Relaxed surfaces of ReN (Pm-3m)

Miller indices refer to the conventional cell with roughly a = 4.0 Å. A slab's termination, or an adsorbate's site, needn't be the most stable one. Unless it was free, the lattice is the bulk crystal's, which may come from another functional.

A (100) slab (12 N and 12 Re atoms), relaxed in r2SCAN with the first 12 atoms held:
24
Lattice="4.0386 0 0 0 4.0386 0 0 0 28.6552" pbc="T T F"
N 2.019 0 11.299
N 0 2.019 11.299
Re 2.019 2.019 11.299
N 0 0 13.318
Re 2.019 0 13.318
Re 0 2.019 13.318
N 2.019 0 15.337
N 0 2.019 15.337
Re 2.019 2.019 15.337
N 0 0 17.357
Re 2.019 0 17.357
Re 0 2.019 17.357
N 2.019 0 7.242
N 0 2.019 7.242
Re 2.019 2.019 7.317
Re 2.019 0 9.195
Re 0 2.019 9.195
N 0 0 9.272
Re 2.019 2.019 19.365
N 2.019 0 19.452
N 0 2.019 19.452
Re 2.019 0 21.337
Re 0 2.019 21.337
N 0 0 21.587

A (110) slab (15 N and 15 Re atoms), relaxed in r2SCAN:
30
Lattice="4.0386 0 0 0 5.7115 0 0 0 28.7987" pbc="T T F"
N 0 1.077 7.122
Re 2.019 1.362 7.473
N 2.019 2.862 8.421
Re 0 0.158 8.832
Re 2.019 4.129 9.803
N 0 4.199 9.913
Re 2.019 1.28 10.22
N 0 1.45 10.18
Re 0 2.98 11.535
N 2.019 0.011 11.556
N 0 4.374 12.948
N 0 1.531 12.978
Re 2.019 1.529 12.993
Re 2.019 4.388 12.96
Re 0 0.107 14.399
N 2.019 2.915 14.399
N 0 1.531 15.821
Re 2.019 1.529 15.806
Re 2.019 4.388 15.839
N 0 4.374 15.85
N 2.019 0.011 17.243
Re 0 2.98 17.263
Re 2.019 1.28 18.579
N 0 1.45 18.618
N 0 4.199 18.885
Re 2.019 4.129 18.996
Re 0 0.158 19.967
N 2.019 2.862 20.378
Re 2.019 1.362 21.326
N 0 1.077 21.676

A (310) slab (54 N and 54 Re atoms), relaxed in r2SCAN:
108
Lattice="8.0772 0 0 0 12.7712 0 0 0 26.0141" pbc="T T F"
N 0.745 9.048 6.988
N 2.005 4.916 7.16
N 4.042 9.354 7.58
Re 7.93 10.645 7.63
N 4.065 3.101 7.801
N 8.018 3.07 7.752
Re 2.081 2.975 7.936
Re 5.976 2.922 8.019
Re 2.233 9.548 8.167
Re 5.842 9.635 8.243
N 2.072 1.121 8.368
N 5.997 1.11 8.368
Re 0.047 7.93 8.489
Re 1.902 5.655 8.715
N 7.997 5.955 8.706
Re 4.058 7.61 8.783
N 4.038 5.719 9.042
N 8.064 11.954 9.031
Re 6.174 5.779 9.168
Re 2.131 12.197 9.15
N 4.045 12.156 9.195
Re 5.97 12.222 9.168
Re 8.06 3.617 9.547
Re 4.013 3.91 9.691
N 2.072 10.222 9.929
N 5.942 10.197 10.011
N 8.061 1.881 10.34
Re 2.079 1.954 10.413
Re 1.954 8.139 10.407
Re 6.154 8.224 10.438
N 4.016 1.903 10.47
Re 5.938 1.967 10.477
N 4.021 8.221 10.533
N 8.067 8.322 10.484
Re 8.063 0.008 10.951
N 6.114 6.356 11.021
N 1.935 6.386 11.081
Re 4.03 12.711 11.15
N 4.015 4.505 11.61
N 8.058 4.469 11.64
Re 6.133 4.49 11.692
Re 1.935 4.561 11.68
Re 1.947 10.874 11.756
N 4.008 10.852 11.809
Re 6.063 10.905 11.847
N 8.045 10.871 11.782
N 2.01 2.527 12.259
N 6.027 2.525 12.315
Re 4.032 8.949 12.403
Re 0.009 8.986 12.538
N 8.066 0.652 12.932
Re 2.021 0.641 13.006
Re 6.059 0.636 13.008
Re 1.991 7.03 13.007
N 4.019 6.996 12.988
Re 6.03 7.018 13.007
N 8.057 7.052 13.026
N 4.027 0.625 13.082
Re 4.047 5.062 13.476
Re 8.07 5.099 13.612
N 1.988 11.524 13.7
N 6.049 11.521 13.755
Re 2.025 3.144 14.167
N 4.006 3.177 14.232
N 8.046 3.196 14.205
Re 5.986 3.175 14.258
Re 5.973 9.487 14.334
Re 2.094 9.559 14.322
N 8.054 9.543 14.404
N 4.019 9.579 14.374
Re 8.069 1.338 14.864
N 5.974 7.663 14.933
N 2.076 7.693 14.993
Re 4.024 1.269 15.063
N 4.029 5.726 15.53
N 8.06 5.827 15.481
Re 1.9 12.082 15.537
N 8.054 12.145 15.544
Re 2.116 5.824 15.576
Re 5.992 5.91 15.607
Re 6.117 12.094 15.601
N 4.022 12.167 15.675
N 1.903 3.852 16.003
N 6.11 3.827 16.085
Re 8.052 10.139 16.323
Re 4.022 10.431 16.467
Re 1.931 1.826 16.846
N 0.006 1.893 16.819
Re 2.135 8.27 16.846
Re 6.17 1.851 16.864
N 4.026 2.094 16.983
N 8.076 8.329 16.972
Re 0.019 6.439 17.231
N 3.958 8.093 17.308
Re 5.941 8.393 17.299
Re 4.086 6.118 17.525
N 1.959 0.167 17.646
N 6.111 0.157 17.646
Re 1.803 4.413 17.771
Re 6.272 4.5 17.847
Re 1.937 11.126 17.995
Re 6.119 11.073 18.078
N 0.026 10.947 18.213
N 3.98 10.979 18.262
Re 3.891 3.403 18.384
N 0.003 4.695 18.435
N 6.044 9.133 18.854
N 4.784 5 19.026
